Relaxed structures from a DFT study of interstitial H in a stack of monoclinic HfO2(010) between Mo(110) electrodes with 5.6 more O per nm²

They can include metastable forms and reference structures, such as a clean host or a free molecule. Learned potentials proposed many of the starting structures, and made any amorphous part.

A periodic cell (HHf56Mo75O124), relaxed in r2SCAN:
256
Lattice="10.59 0 0 -1.6816 10.0883 0 -0.1836 -0.7258 30.254" pbc="T T T"
Mo 4.975 2.493 0.045
Mo 7.862 5.645 0.007
Mo 7.563 0.498 0.097
Mo 7.631 3.093 0.086
Mo -0.208 3.843 0.118
Mo -0.064 6.461 0.065
Mo 8.117 8.354 0.059
Mo 0.194 9.115 0.112
Mo 6.175 1.394 2.142
Mo 3.749 3.445 2.132
Mo 3.991 6.131 2.12
Mo 4.224 8.795 2.11
Mo 6.986 9.5 2.144
Mo 0.77 0.052 2.154
Mo 3.48 0.728 2.163
Mo 8.958 2.101 2.232
Mo 1.022 2.722 2.171
Mo 6.444 4.114 2.238
Mo 9.134 4.784 2.24
Mo 1.294 5.453 2.217
Mo 6.661 6.79 2.204
Mo -1.18 7.425 2.222
Mo 1.525 8.109 2.204
Mo 7.418 0.42 4.374
Mo 10.113 1.077 4.39
Mo 2.252 1.759 4.371
Mo 4.947 2.429 4.363
Mo 7.665 3.111 4.379
Mo -0.198 3.778 4.426
Mo 2.512 4.469 4.381
Mo 5.19 5.118 4.398
Mo 7.927 5.789 4.429
Mo 0.049 6.458 4.442
Mo 2.771 7.147 4.397
Mo 5.478 7.808 4.385
Mo 8.193 8.48 4.419
Mo 0.306 9.145 4.411
Mo 3.027 9.823 4.362
Mo 6.217 1.408 6.495
Mo 1.061 2.772 6.534
Mo 0.766 0.044 6.629
Mo 3.499 0.759 6.586
Mo 8.921 2.075 6.604
Mo 3.727 3.454 6.636
Mo 6.402 4.107 6.557
Mo 9.168 4.782 6.623
Mo 6.679 6.791 6.622
Mo 1.528 8.143 6.624
Mo 4.261 8.826 6.597
Mo 6.962 9.459 6.617
Mo 1.27 5.472 6.673
Mo 3.961 6.149 6.657
Mo -1.196 7.437 6.688
Mo 4.768 -0.19 8.6
Mo 10.213 1.277 8.665
Mo 5.026 2.392 8.714
Mo 7.574 2.953 8.692
Mo 7.863 5.63 8.737
Mo 7.402 0.394 8.832
Mo 2.235 1.744 8.786
Mo 2.417 4.31 8.805
Mo 5.274 5.133 8.832
Mo 0.221 9.217 8.759
Mo -0.216 3.897 8.855
Mo 2.739 7.209 8.919
Mo 5.446 7.794 8.851
Mo 8.023 8.441 8.911
Mo 0.075 6.517 8.957
H 1.93 8.82 9.538
O 9.315 0.092 9.981
O 3.546 5.436 10.061
O 9.419 5.398 10.213
O -0.926 8.107 10.251
O -0.258 2.529 10.541
O 2.382 2.92 10.54
O 6.521 5.264 10.602
O 4.118 7.822 10.583
O 6.821 7.858 10.579
O 2.046 0.296 10.67
O 4.988 2.769 10.693
O 7.744 2.927 10.686
O 1.351 6.993 10.677
O 7.011 0.344 10.936
Hf 8.795 1.405 11.54
Hf 3.622 1.471 11.509
Hf 8.056 6.423 11.531
Hf 2.933 6.421 11.772
Hf 0.29 8.674 11.901
Hf 0.959 3.419 11.972
Hf 6.321 3.624 11.983
Hf 5.477 8.724 11.99
O 2.078 9.697 12.462
O 2.613 4.66 12.645
O 7.962 4.792 12.74
O 7.203 9.774 12.693
O -1.176 7.348 12.889
O -0.415 2.232 13.058
O 2.247 2.181 13.055
O 4.883 2.284 13.119
O 6.763 7.293 13.122
O 4.12 7.379 13.126
O 7.543 2.287 13.153
O 1.495 7.351 13.179
O 0.066 4.742 13.315
O 5.294 4.819 13.347
O -0.638 9.74 13.415
O 6.295 -0.311 13.568
Hf 3.676 3.681 14.133
Hf 8.97 3.685 14.118
Hf 8.172 8.695 14.083
Hf 2.863 8.77 14.168
Hf 0.158 6.432 14.536
Hf 0.974 1.354 14.584
Hf 6.266 1.431 14.599
Hf 5.465 6.466 14.585
O 9.851 0.33 15.232
O 4.485 0.403 15.229
O 3.712 5.412 15.239
O 9.029 5.4 15.236
O 2.396 2.787 15.582
O 7.709 2.815 15.631
O -1.043 7.827 15.641
O 6.892 7.857 15.616
O -0.236 2.796 15.675
O 5.04 2.84 15.718
O 1.591 7.86 15.651
O 4.233 7.852 15.713
O 1.076 5.392 16.01
O 6.375 5.393 16.043
O 1.88 0.361 16.094
O 7.171 0.389 16.116
Hf 8.936 1.414 16.718
Hf 2.806 6.467 16.725
Hf 8.106 6.463 16.712
Hf 3.622 1.436 16.75
Hf 1.046 3.672 17.144
Hf 6.354 3.672 17.169
Hf 0.223 8.697 17.152
Hf 5.521 8.722 17.167
O 3.646 -0.32 17.824
O 8.95 -0.321 17.819
O 2.792 4.716 17.809
O 8.095 4.729 17.819
O -0.371 2.285 18.194
O 4.922 2.282 18.218
O -1.205 7.335 18.18
O 4.084 7.33 18.214
O 2.268 2.292 18.272
O 7.576 2.286 18.283
O 1.441 7.32 18.286
O 6.739 7.324 18.275
O 0.152 4.729 18.639
O 1.011 -0.331 18.673
O 6.301 -0.333 18.684
O 5.443 4.731 18.657
Hf 3.703 3.692 19.317
Hf 9 3.682 19.306
Hf 2.864 8.723 19.318
Hf 8.166 8.722 19.31
Hf 0.993 1.409 19.746
Hf 5.445 6.473 19.748
Hf 6.294 1.417 19.754
Hf 0.158 6.456 19.754
O 4.549 0.367 20.423
O 9.843 0.372 20.407
O 3.7 5.425 20.409
O 8.998 5.425 20.396
O 2.427 2.804 20.792
O 7.719 2.816 20.782
O 1.582 7.862 20.795
O 6.873 7.87 20.785
O -0.223 2.813 20.861
O 5.07 2.812 20.867
O -1.062 7.853 20.868
O 4.227 7.85 20.896
O 1.066 5.412 21.243
O 6.352 5.427 21.238
O 1.901 0.377 21.261
O 7.201 0.377 21.256
Hf 3.645 1.418 21.907
Hf 8.943 1.433 21.902
Hf 2.799 6.477 21.921
Hf 8.091 6.481 21.895
Hf 1.069 3.659 22.334
Hf 6.355 3.687 22.321
Hf 0.227 8.72 22.342
Hf 5.507 8.727 22.351
O 3.64 -0.304 23.042
O 8.939 -0.298 23.021
O 2.806 4.729 22.997
O 8.099 4.74 22.968
O -0.35 2.275 23.378
O 4.925 2.287 23.373
O 7.578 2.296 23.421
O 1.435 7.332 23.432
O 4.07 7.348 23.432
O 6.725 7.336 23.437
O -1.211 7.353 23.384
O 2.288 2.287 23.48
O 6.264 -0.303 23.827
O 0.164 4.729 23.808
O 5.447 4.729 23.828
O 1.032 -0.311 23.862
Hf 3.701 3.682 24.482
Hf 9.005 3.699 24.454
Hf 2.873 8.767 24.534
Hf 8.188 8.756 24.474
Hf 6.274 1.452 24.91
Hf 0.168 6.441 24.907
Hf 5.457 6.454 24.934
Hf 1.034 1.402 24.992
O 3.732 5.367 25.632
O 9.01 5.43 25.569
O 9.956 0.322 25.693
O 4.612 0.366 25.735
O 7.684 2.878 25.889
O 1.601 7.807 25.92
O 6.933 7.873 25.911
O -0.265 2.817 25.988
O 5.081 2.829 26.011
O 2.382 2.881 25.995
O -1.018 7.856 26.087
O 4.256 7.779 26.183
O 7.3 0.343 26.263
O 1.032 5.414 26.436
O 6.402 5.48 26.416
O 2.091 0.367 26.476
Hf 8.882 1.522 27.037
Hf 2.788 6.371 27.123
Hf 8.161 6.508 27.121
Hf 3.684 1.674 27.151
Hf 0.304 8.656 27.431
Hf 5.686 8.764 27.372
Hf 6.42 3.746 27.513
Hf 0.874 3.621 27.584
O 8.083 4.838 28.226
O 7.392 2.19 28.32
O 8.704 -0.087 28.389
O 1.975 7.806 28.446
O -0.458 2.235 28.493
O 2.168 2.351 28.517
O 4.725 3.066 28.501
O 2.148 4.947 28.537
O 6.805 7.389 28.485
O -0.885 7.211 28.65
O 3.942 0.486 28.839
O 4.216 6.073 28.829
O 1.105 -0.269 28.927
O 4.496 8.8 29.029
Mo 9.925 0.387 30.072
Mo 2.126 1.01 30.204
Mo 2.184 3.67 30.234
Mo 5.014 4.468 30.167
Mo 2.48 6.352 30.167
Mo 5.392 7.077 30.174
Mo 2.666 9.003 30.187

A periodic cell (HHf56Mo75O124), relaxed in r2SCAN:
256
Lattice="10.59 0 0 -1.6816 10.0883 0 -0.1836 -0.7258 30.254" pbc="T T T"
Mo 4.972 2.499 0.041
Mo 7.848 5.651 0.004
Mo 7.557 0.509 0.093
Mo 7.625 3.099 0.084
Mo -0.209 3.851 0.117
Mo -0.074 6.472 0.06
Mo 8.11 8.364 0.056
Mo 0.182 9.128 0.109
Mo 6.165 1.403 2.145
Mo 3.738 3.454 2.126
Mo 3.982 6.139 2.115
Mo 4.217 8.802 2.105
Mo 6.976 9.512 2.145
Mo 0.758 0.062 2.154
Mo 3.47 0.738 2.159
Mo 8.946 2.109 2.23
Mo 1.009 2.734 2.167
Mo 6.434 4.124 2.239
Mo 9.125 4.793 2.237
Mo 1.284 5.463 2.212
Mo 6.656 6.801 2.204
Mo -1.193 7.435 2.216
Mo 1.515 8.115 2.196
Mo 7.402 0.424 4.367
Mo 10.099 1.085 4.391
Mo 2.233 1.77 4.37
Mo 4.934 2.438 4.356
Mo 7.658 3.117 4.384
Mo -0.213 3.785 4.42
Mo 2.503 4.481 4.384
Mo 5.188 5.131 4.401
Mo 7.92 5.804 4.425
Mo 0.042 6.465 4.43
Mo 2.768 7.163 4.38
Mo 5.47 7.822 4.388
Mo 8.187 8.492 4.434
Mo 0.292 9.152 4.407
Mo 3.01 9.831 4.354
Mo 3.471 0.784 6.547
Mo 6.173 1.418 6.501
Mo 6.401 4.116 6.54
Mo 0.763 0.069 6.648
Mo 8.895 2.086 6.589
Mo 1.023 2.775 6.563
Mo 3.705 3.466 6.617
Mo 9.168 4.797 6.618
Mo 1.279 5.484 6.632
Mo 6.688 6.815 6.648
Mo 1.531 8.162 6.607
Mo 4.241 8.818 6.57
Mo 6.961 9.497 6.639
Mo 3.979 6.161 6.666
Mo -1.201 7.456 6.692
Mo 4.669 -0.181 8.653
Mo 7.287 0.395 8.744
Mo 5.005 2.471 8.672
Mo 7.619 2.964 8.717
Mo 7.827 5.615 8.708
Mo 0.299 9.198 8.713
Mo 10.148 1.27 8.768
Mo 2.227 1.744 8.777
Mo -0.189 3.917 8.841
Mo 2.389 4.324 8.819
Mo 5.279 5.093 8.832
Mo 0.132 6.555 8.932
Mo 2.742 7.263 8.873
Mo 5.542 7.868 8.877
Mo 8.031 8.601 8.969
O 3.545 5.467 10.028
O -0.83 8.072 10.143
O 9.427 5.445 10.168
O 9.947 0.059 10.337
H 4.867 0.231 10.406
O -0.243 2.641 10.52
O 2.401 2.9 10.531
O 2.2 0.241 10.572
O 6.533 5.289 10.605
O 1.437 7.151 10.639
O 4.193 7.817 10.572
O 6.895 7.9 10.6
O 5.018 2.831 10.663
O 7.768 2.914 10.686
O 7.275 0.277 10.81
Hf 3.702 1.449 11.447
Hf 8.884 1.376 11.511
Hf 8.078 6.406 11.53
Hf 2.965 6.455 11.746
Hf 0.298 8.696 11.902
Hf 1.005 3.431 11.985
Hf 6.35 3.621 11.988
Hf 5.522 8.726 12.014
O 2.64 4.687 12.619
O 1.968 9.751 12.6
O 7.986 4.796 12.736
O 8.826 -0.272 12.809
O -1.167 7.366 12.857
O -0.375 2.239 13.054
O 2.272 2.205 13.07
O 4.914 2.288 13.093
O 6.77 7.295 13.114
O 4.13 7.392 13.126
O 7.567 2.3 13.156
O 1.497 7.343 13.156
O 0.083 4.751 13.306
O 5.312 4.82 13.341
O 1.004 -0.322 13.379
O 6.239 -0.267 13.478
Hf 3.693 3.675 14.108
Hf 8.993 3.673 14.111
Hf 8.186 8.708 14.087
Hf 2.859 8.78 14.16
Hf 0.177 6.429 14.53
Hf 1.002 1.362 14.577
Hf 6.29 1.435 14.587
Hf 5.475 6.459 14.584
O 3.724 5.407 15.229
O 9.044 5.399 15.224
O 9.904 0.322 15.27
O 4.549 0.387 15.273
O 2.423 2.791 15.589
O 7.735 2.815 15.636
O -1.02 7.823 15.633
O 1.607 7.855 15.644
O 6.91 7.852 15.616
O -0.213 2.8 15.666
O 5.066 2.841 15.697
O 4.257 7.847 15.71
O 1.093 5.392 16.004
O 6.392 5.391 16.039
O 1.928 0.349 16.064
O 7.218 0.369 16.072
Hf 3.645 1.436 16.741
Hf 8.958 1.411 16.711
Hf 2.825 6.466 16.715
Hf 8.124 6.461 16.702
Hf 1.066 3.673 17.139
Hf 0.24 8.7 17.146
Hf 6.371 3.672 17.161
Hf 5.537 8.721 17.159
O 3.646 -0.314 17.837
O 8.95 -0.314 17.831
O 2.807 4.72 17.807
O 8.109 4.73 17.815
O -0.355 2.288 18.191
O 4.938 2.287 18.21
O -1.193 7.337 18.175
O 4.096 7.331 18.212
O 2.282 2.294 18.272
O 7.589 2.286 18.279
O 1.453 7.32 18.279
O 6.752 7.324 18.27
O 0.165 4.73 18.634
O 1.013 -0.324 18.655
O 6.303 -0.325 18.664
O 5.457 4.732 18.652
Hf 3.716 3.693 19.311
Hf 9.013 3.682 19.299
Hf 2.874 8.723 19.31
Hf 8.177 8.722 19.303
Hf 1.006 1.41 19.739
Hf 6.307 1.417 19.746
Hf 0.169 6.457 19.745
Hf 5.457 6.474 19.74
O 4.566 0.366 20.424
O 9.86 0.37 20.41
O 3.712 5.424 20.407
O 9.01 5.425 20.392
O 2.44 2.806 20.791
O 7.731 2.818 20.779
O 1.593 7.863 20.791
O 6.884 7.87 20.782
O -0.211 2.814 20.856
O 5.082 2.812 20.861
O -1.05 7.853 20.863
O 4.239 7.851 20.892
O 7.216 0.375 21.247
O 1.077 5.413 21.238
O 6.363 5.428 21.234
O 1.916 0.375 21.252
Hf 3.656 1.418 21.899
Hf 8.954 1.433 21.894
Hf 2.809 6.478 21.913
Hf 8.101 6.482 21.887
Hf 1.078 3.66 22.328
Hf 6.365 3.688 22.314
Hf 0.237 8.72 22.335
Hf 5.516 8.728 22.345
O 3.645 -0.301 23.041
O 8.945 -0.295 23.02
O 2.813 4.732 22.994
O 8.106 4.742 22.965
O -0.342 2.276 23.375
O 4.933 2.29 23.369
O 7.586 2.298 23.418
O 1.442 7.334 23.429
O 4.077 7.349 23.43
O 6.732 7.338 23.434
O -1.204 7.354 23.381
O 2.295 2.288 23.478
O 6.27 -0.301 23.822
O 0.17 4.731 23.804
O 5.454 4.731 23.824
O 1.037 -0.309 23.856
Hf 9.01 3.7 24.448
Hf 3.708 3.684 24.475
Hf 2.879 8.768 24.528
Hf 8.193 8.757 24.469
Hf 6.279 1.454 24.903
Hf 0.172 6.443 24.9
Hf 5.463 6.456 24.927
Hf 1.038 1.402 24.983
O 3.738 5.367 25.63
O 9.015 5.431 25.568
O 9.961 0.323 25.691
O 4.617 0.368 25.732
O 7.688 2.881 25.887
O 1.606 7.808 25.917
O 6.937 7.877 25.908
O -0.261 2.817 25.982
O 5.086 2.83 26.008
O 2.384 2.884 25.993
O -1.013 7.858 26.086
O 4.261 7.78 26.181
O 7.303 0.346 26.261
O 1.037 5.415 26.43
O 6.406 5.483 26.414
O 2.097 0.369 26.472
Hf 8.885 1.525 27.032
Hf 3.688 1.676 27.143
Hf 2.793 6.373 27.117
Hf 8.164 6.511 27.115
Hf 0.309 8.658 27.429
Hf 5.688 8.766 27.368
Hf 6.421 3.749 27.508
Hf 0.88 3.621 27.57
O 8.084 4.845 28.229
O 7.395 2.197 28.319
O 8.702 -0.081 28.39
O 1.984 7.809 28.442
O -0.458 2.244 28.49
O 2.169 2.355 28.514
O 4.724 3.072 28.499
O 2.147 4.951 28.532
O 6.808 7.395 28.482
O -0.883 7.212 28.649
O 3.94 0.492 28.836
O 4.216 6.077 28.829
O 1.099 -0.263 28.919
O 4.497 8.803 29.027
Mo 9.925 0.392 30.067
Mo 2.125 1.014 30.196
Mo 2.173 3.677 30.225
Mo 5.013 4.477 30.163
Mo 2.467 6.359 30.163
Mo 5.387 7.085 30.173
Mo 2.663 9.011 30.182

A periodic cell (HHf56Mo75O124), relaxed in r2SCAN:
256
Lattice="10.59 0 0 -1.6816 10.0883 0 -0.1836 -0.7258 30.254" pbc="T T T"
Mo 4.97 2.479 0.04
Mo 7.85 5.636 0
Mo 7.552 0.491 0.096
Mo 7.623 3.082 0.085
Mo -0.214 3.832 0.115
Mo -0.076 6.451 0.06
Mo 8.105 8.341 0.058
Mo 0.178 9.109 0.107
Mo 6.165 1.381 2.143
Mo 3.739 3.432 2.128
Mo 3.979 6.115 2.11
Mo 4.216 8.78 2.102
Mo 6.975 9.49 2.143
Mo 0.756 0.036 2.155
Mo 3.468 0.715 2.153
Mo 8.948 2.088 2.23
Mo 1.011 2.708 2.168
Mo 6.434 4.102 2.235
Mo 9.125 4.77 2.238
Mo 1.281 5.437 2.21
Mo 6.654 6.778 2.207
Mo -1.196 7.412 2.215
Mo 1.512 8.092 2.194
Mo 3.008 9.804 4.346
Mo 7.403 0.402 4.365
Mo 10.098 1.059 4.391
Mo 2.233 1.745 4.37
Mo 4.933 2.413 4.356
Mo 7.657 3.092 4.386
Mo -0.212 3.756 4.421
Mo 2.503 4.455 4.382
Mo 5.187 5.104 4.4
Mo 7.92 5.777 4.426
Mo 0.035 6.436 4.426
Mo 2.761 7.129 4.373
Mo 5.472 7.793 4.373
Mo 8.183 8.465 4.434
Mo 0.289 9.127 4.406
Mo 6.179 1.396 6.5
Mo 6.404 4.091 6.535
Mo 4.233 8.782 6.547
Mo 0.763 0.032 6.645
Mo 3.483 0.745 6.555
Mo 8.9 2.06 6.594
Mo 1.028 2.745 6.559
Mo 3.709 3.428 6.629
Mo 9.168 4.767 6.618
Mo 1.275 5.449 6.636
Mo 1.508 8.109 6.59
Mo 6.958 9.472 6.633
Mo 3.98 6.125 6.665
Mo 6.677 6.788 6.654
Mo -1.208 7.428 6.696
Mo 3.026 9.737 8.566
Mo 7.291 0.376 8.742
Mo 5.049 2.47 8.693
Mo 7.604 2.945 8.72
Mo 7.812 5.59 8.716
Mo 0.275 9.163 8.718
Mo 10.164 1.245 8.767
Mo 2.199 1.713 8.783
Mo -0.19 3.893 8.836
Mo 2.399 4.304 8.821
Mo 5.256 5.064 8.841
Mo 0.116 6.522 8.933
Mo 2.707 7.218 8.877
Mo 5.521 7.888 8.87
Mo 8.013 8.57 8.97
H 4.066 1.095 9.561
O 3.561 5.454 10.054
O 9.424 5.411 10.175
O -0.859 8.049 10.176
O 9.887 0.043 10.331
O -0.254 2.623 10.525
O 2.379 2.902 10.544
O 2.195 0.231 10.588
O 6.527 5.293 10.613
O 4.117 7.893 10.559
O 6.855 7.895 10.599
O 5.01 2.808 10.731
O 7.759 2.929 10.692
O 1.407 7.105 10.657
O 7.195 0.298 10.832
Hf 8.855 1.38 11.504
Hf 8.085 6.424 11.513
Hf 3.638 1.527 11.556
Hf 2.958 6.457 11.748
Hf 0.302 8.69 11.889
Hf 0.966 3.457 11.976
Hf 6.354 3.645 12.001
Hf 5.509 8.735 12.013
O 2.05 9.747 12.511
O 2.632 4.692 12.634
O 7.996 4.815 12.735
O 8.826 -0.269 12.797
O -1.167 7.375 12.866
O 2.262 2.213 13.059
O -0.386 2.254 13.054
O 4.891 2.305 13.143
O 6.775 7.306 13.117
O 4.135 7.397 13.12
O 7.555 2.315 13.165
O 1.502 7.372 13.168
O 0.079 4.77 13.313
O 1.034 -0.315 13.388
O 5.318 4.833 13.365
O 6.259 -0.263 13.511
Hf 3.688 3.715 14.14
Hf 8.986 3.691 14.117
Hf 8.185 8.716 14.083
Hf 2.869 8.791 14.164
Hf 0.173 6.451 14.537
Hf 0.989 1.37 14.585
Hf 6.285 1.451 14.601
Hf 5.483 6.484 14.59
O 3.726 5.436 15.244
O 9.043 5.414 15.232
O 9.892 0.338 15.261
O 4.521 0.408 15.256
O 2.413 2.805 15.584
O 7.729 2.831 15.641
O -1.024 7.84 15.639
O 1.604 7.874 15.649
O 6.909 7.87 15.617
O -0.22 2.813 15.671
O 5.057 2.858 15.721
O 4.25 7.873 15.709
O 1.091 5.408 16.007
O 6.389 5.409 16.048
O 1.912 0.37 16.079
O 7.203 0.391 16.093
Hf 8.953 1.426 16.718
Hf 2.818 6.487 16.727
Hf 8.122 6.475 16.709
Hf 3.639 1.45 16.75
Hf 1.06 3.689 17.144
Hf 6.368 3.687 17.172
Hf 0.236 8.714 17.152
Hf 5.534 8.737 17.167
O 3.649 -0.303 17.835
O 8.952 -0.303 17.831
O 2.803 4.733 17.809
O 8.107 4.744 17.822
O -0.358 2.3 18.194
O 4.934 2.296 18.221
O -1.195 7.35 18.18
O 4.095 7.345 18.214
O 2.278 2.308 18.272
O 7.587 2.299 18.284
O 1.451 7.334 18.285
O 6.749 7.338 18.275
O 0.162 4.743 18.638
O 1.014 -0.314 18.663
O 6.304 -0.315 18.674
O 5.452 4.744 18.658
Hf 3.712 3.704 19.317
Hf 9.011 3.692 19.307
Hf 2.873 8.735 19.318
Hf 8.175 8.733 19.31
Hf 1.003 1.422 19.745
Hf 5.455 6.485 19.747
Hf 6.304 1.429 19.754
Hf 0.167 6.468 19.753
O 4.563 0.376 20.428
O 9.857 0.381 20.412
O 3.709 5.436 20.409
O 9.008 5.435 20.397
O 2.436 2.814 20.793
O 7.728 2.826 20.782
O 1.591 7.871 20.794
O 6.882 7.879 20.785
O -0.214 2.823 20.859
O 5.078 2.823 20.867
O -1.054 7.863 20.867
O 4.236 7.861 20.895
O 1.074 5.421 21.242
O 6.36 5.436 21.238
O 1.912 0.384 21.256
O 7.212 0.384 21.252
Hf 3.652 1.425 21.905
Hf 8.95 1.44 21.901
Hf 2.806 6.485 21.92
Hf 8.098 6.489 21.894
Hf 1.075 3.667 22.333
Hf 6.362 3.696 22.321
Hf 0.234 8.728 22.341
Hf 5.513 8.735 22.351
O 3.643 -0.296 23.044
O 8.942 -0.29 23.023
O 2.811 4.736 22.997
O 8.104 4.747 22.968
O -0.345 2.281 23.377
O 4.93 2.293 23.373
O 7.582 2.303 23.42
O 1.439 7.339 23.431
O 6.729 7.343 23.437
O -1.206 7.358 23.383
O 4.075 7.353 23.432
O 2.292 2.293 23.479
O 6.266 -0.297 23.823
O 0.167 4.735 23.807
O 5.45 4.734 23.826
O 1.033 -0.305 23.858
Hf 3.705 3.685 24.48
Hf 9.007 3.702 24.453
Hf 2.876 8.769 24.533
Hf 8.19 8.758 24.474
Hf 6.276 1.455 24.907
Hf 0.171 6.445 24.905
Hf 5.461 6.457 24.933
Hf 1.035 1.404 24.989
O 3.736 5.368 25.631
O 9.013 5.433 25.569
O 9.959 0.324 25.693
O 4.615 0.368 25.734
O 7.685 2.879 25.888
O 1.604 7.807 25.918
O 6.936 7.874 25.911
O -0.265 2.818 25.984
O 5.081 2.83 26.009
O 2.382 2.882 25.994
O -1.016 7.859 26.085
O 4.257 7.78 26.181
O 7.301 0.342 26.259
O 1.035 5.413 26.433
O 6.404 5.48 26.415
O 2.093 0.366 26.472
Hf 8.88 1.522 27.034
Hf 3.684 1.671 27.148
Hf 2.79 6.367 27.122
Hf 8.163 6.507 27.12
Hf 0.307 8.655 27.431
Hf 5.686 8.763 27.371
Hf 6.418 3.744 27.511
Hf 0.875 3.618 27.577
O 8.082 4.835 28.226
O 7.389 2.188 28.318
O 8.701 -0.089 28.388
O 1.977 7.799 28.443
O -0.46 2.236 28.488
O 2.164 2.342 28.514
O 4.721 3.061 28.501
O 2.147 4.939 28.534
O 6.803 7.385 28.482
O -0.882 7.199 28.642
O 3.939 0.476 28.831
O 4.214 6.063 28.826
O 1.092 -0.277 28.92
O 4.493 8.787 29.027
Mo 9.918 0.378 30.071
Mo 2.115 0.998 30.2
Mo 2.173 3.657 30.227
Mo 5.014 4.458 30.164
Mo 2.469 6.338 30.168
Mo 5.384 7.068 30.171
Mo 2.657 8.996 30.181
